Relaxed crystal structures

Sn19Ge4 (I-43m), relaxed in r2SCAN:
{"group": "I-43m", "cell": {"a": 11.809}, "sites": [["Sn", "2a", 0, 0, 0], ["Ge", "8c", 0.3675, 0.3675, 0.3675], ["Sn", "12d", 0.25, 0.5, 0], ["Sn", "24g", 0.4146, 0.4146, 0.1536]]}

Sn2Ge (P42/ncm), relaxed in r2SCAN:
{"group": "P4_2/ncm", "origin": 2, "cell": {"a": 5.938, "c": 10.85}, "sites": [["Ge", "4b", 0.75, 0.25, 0.75], ["Sn", "8i", 0.0802, 0.0802, 0.3853]]}

SnGe4Si2 (P-1), relaxed in r2SCAN:
{"group": "P-1", "cell": {"a": 9.043, "b": 9.067, "c": 9.054, "alpha": 72.48, "beta": 72.5, "gamma": 72.5}, "sites": [["Ge", "2i", 0.0655, 0.0547, 0.0672], ["Sn", "2i", 0.423, 0.2744, 0.9916], ["Ge", "2i", 0.7879, 0.4799, 0.9185], ["Si", "2i", 0.1266, 0.714, 0.8555], ["Ge", "2i", 0.4878, 0.9284, 0.7595], ["Si", "2i", 0.8492, 0.1315, 0.6985], ["Sn", "2i", 0.2011, 0.3434, 0.6343], ["Ge", "2i", 0.5528, 0.5638, 0.5686], ["Ge", "2i", 0.9227, 0.7938, 0.5015], ["Si", "2i", 0.2783, 0.9816, 0.4187], ["Ge", "2i", 0.6466, 0.2048, 0.346], ["Ge", "2i", 0.9925, 0.4061, 0.2686], ["Ge", "2i", 0.3307, 0.6363, 0.2184], ["Si", "2i", 0.708, 0.8644, 0.1278]]}

Sn6Ge (P42/ncm), relaxed in r2SCAN:
{"group": "P4_2/ncm", "origin": 2, "cell": {"a": 6.274, "c": 24.038}, "sites": [["Ge", "4e", 0.25, 0.25, 0.2599], ["Sn", "8i", 0.0208, 0.0208, 0.1881], ["Sn", "8f", 0.75, 0.25, 0.3835], ["Sn", "8i", 0.0843, 0.0843, 0.4496]]}

Sn2Ge (Pnna), relaxed in r2SCAN:
{"group": "Pnna", "cell": {"a": 21.982, "b": 5.9, "c": 6.018}, "sites": [["Ge", "4d", 0.6251, 0.25, 0.25], ["Ge", "4d", 0.3783, 0.25, 0.25], ["Sn", "8e", 0.0567, 0.9195, 0.9202], ["Sn", "8e", 0.1891, 0.4206, 0.083]]}

Sn5Ge (Ccce), relaxed in r2SCAN:
{"group": "Ccce", "origin": 2, "cell": {"a": 8.621, "b": 8.611, "c": 21.992}, "sites": [["Ge", "8g", 0, 0.25, 0.1231], ["Sn", "8g", 0, 0.25, 0.6272], ["Sn", "16i", 0.9161, 0.0069, 0.0554], ["Sn", "16i", 0.2638, 0.834, 0.1945]]}

Sn2GeSi (P63mc), relaxed in r2SCAN:
{"group": "P6_3mc", "cell": {"a": 4.291, "c": 42.091}, "sites": [["Sn", "2a", 0, 0, 0], ["Ge", "2a", 0, 0, 0.0633], ["Sn", "2b", "1/3", "2/3", 0.0848], ["Si", "2b", "1/3", "2/3", 0.1467], ["Sn", "2b", "1/3", "2/3", 0.6669], ["Ge", "2b", "1/3", "2/3", 0.7299], ["Sn", "2a", 0, 0, 0.2513], ["Si", "2a", 0, 0, 0.3132], ["Sn", "2b", "1/3", "2/3", 0.3335], ["Ge", "2b", "1/3", "2/3", 0.3964], ["Sn", "2b", "1/3", "2/3", 0.9179], ["Si", "2b", "1/3", "2/3", 0.9797]]}

SnSi (F-43m), relaxed in r2SCAN:
{"group": "F-43m", "cell": {"a": 6.017}, "sites": [["Sn", "4a", 0, 0, 0], ["Si", "4c", 0.25, 0.25, 0.25]]}
